Relaxed structures from a DFT study of the fcc Rh(111) / about 10 Å of melt-quenched W2C / fcc Rh(111) junction

They can include metastable forms and reference structures, such as a clean host or a free molecule. Learned potentials proposed many of the starting structures, and made any amorphous part.

One of the parted halves (C20Rh72W40), relaxed in r2SCAN with the first 24 atoms held:
132
Lattice="9.3096 0 0 -4.6548 8.0623 0 0 0 44" pbc="T T F"
Rh 3.754 0.106 34.349
Rh 8.409 0.106 34.349
Rh 1.427 1.449 34.349
Rh 6.082 1.449 34.349
Rh -0.9 2.793 34.349
Rh 3.754 2.793 34.349
Rh 1.427 4.137 34.349
Rh 6.082 4.137 34.349
Rh -0.9 5.481 34.349
Rh 3.754 5.481 34.349
Rh -3.228 6.824 34.349
Rh 1.427 6.824 34.349
Rh 2.203 0.106 36.543
Rh 6.858 0.106 36.543
Rh -0.125 1.449 36.543
Rh 4.53 1.449 36.543
Rh 2.203 2.793 36.543
Rh 6.858 2.793 36.543
Rh -0.125 4.137 36.543
Rh 4.53 4.137 36.543
Rh -2.452 5.481 36.543
Rh 2.203 5.481 36.543
Rh -0.125 6.824 36.543
Rh 4.53 6.824 36.543
Rh 6.348 0.043 15.212
Rh 6.237 2.766 15.192
Rh 6.195 5.388 15.168
Rh 1.641 2.724 15.332
Rh -0.756 4.082 15.293
Rh 3.895 4.17 15.324
Rh -0.701 1.396 15.391
Rh 1.577 5.449 15.378
Rh -0.773 6.766 15.534
Rh 1.628 0.089 15.598
Rh 3.98 1.415 15.561
Rh 3.947 6.82 15.913
C 5.806 1.206 16.644
C 1.759 3.268 17.151
W 7.567 2.704 17.366
W 4.938 3.23 17.432
W 1.138 6.988 17.437
W -2.938 5.87 17.47
C -0.869 6.304 17.53
W 0.631 1.468 17.583
W 2.929 5.012 17.58
W 0.149 4.447 17.69
W 3.233 0.252 17.755
C -3.291 7.695 18.416
C 4.864 5.055 18.622
C 4.175 1.819 18.804
W 4.025 7.197 18.795
W 6.094 1.058 18.898
C 8.236 1.322 18.9
W 2.426 2.804 19.088
W 6.296 3.927 19.741
W -1.008 5.985 19.711
W -0.319 3.071 20.034
W 1.538 6.458 20.122
W 1.813 0.255 20.383
W 3.904 4.934 20.543
W 4.479 2.061 20.896
C 5.922 0.351 20.972
W 7.98 0.739 20.999
C 4.66 7.06 20.959
C -1.592 4.52 21.143
W 2.015 3.069 21.688
C 2.141 5.224 21.674
W -0.502 7.577 21.726
W -3.026 5.899 21.985
C -0.087 2.348 22.057
W 0.135 5.008 22.281
C -2.322 7.943 22.502
W 7.381 3.183 22.838
W 3.482 6.578 22.805
W 4.641 3.763 22.94
W 0.555 0.591 23.005
W 6.027 0.995 23.095
C 0.421 6.748 23.492
C 2.677 3.411 23.61
W 3.261 1.391 23.842
C 1.733 7.051 24.019
W 0.679 3.008 24.129
W -1.566 6.676 24.141
C 4.433 7.684 24.605
W 5.201 5.559 24.825
W 7.956 1.401 25.443
W 5.475 2.749 25.396
W 0.667 5.477 25.379
W 3.044 3.942 25.496
W -1.659 4.246 25.49
W 5.266 0.143 25.572
W 1.521 0.225 25.739
W 3 6.75 25.708
C 3.46 1.49 25.97
C -2.437 6.244 26.027
C 0.371 3.315 26.12
Rh 6.135 1.432 27.648
Rh -0.899 2.792 27.649
Rh 3.728 0.146 27.678
Rh 8.435 0.103 27.746
Rh 3.775 2.757 27.652
Rh 1.415 4.126 27.671
Rh 6.087 4.097 27.7
Rh 3.735 5.436 27.725
Rh -0.917 5.516 27.672
Rh 1.382 6.818 27.719
Rh -3.254 6.764 27.826
Rh 1.402 1.461 27.913
Rh 6.86 2.808 29.941
Rh 2.195 0.096 30.023
Rh 6.865 0.099 29.97
Rh 4.545 1.435 29.98
Rh -0.124 1.457 30.015
Rh 2.226 2.809 30.008
Rh 4.54 4.112 29.984
Rh -0.13 4.153 29.973
Rh -2.445 5.468 30.018
Rh 2.216 5.472 29.973
Rh -0.141 6.84 29.967
Rh 4.534 6.805 30.01
Rh 0.64 0.106 32.205
Rh 5.315 0.104 32.18
Rh 2.981 1.449 32.187
Rh 7.628 1.457 32.166
Rh 0.648 2.808 32.187
Rh 5.304 2.782 32.178
Rh -1.675 4.136 32.187
Rh 2.979 4.142 32.188
Rh 0.655 5.487 32.172
Rh 5.302 5.477 32.197
Rh -1.673 6.828 32.183
Rh 2.972 6.828 32.192
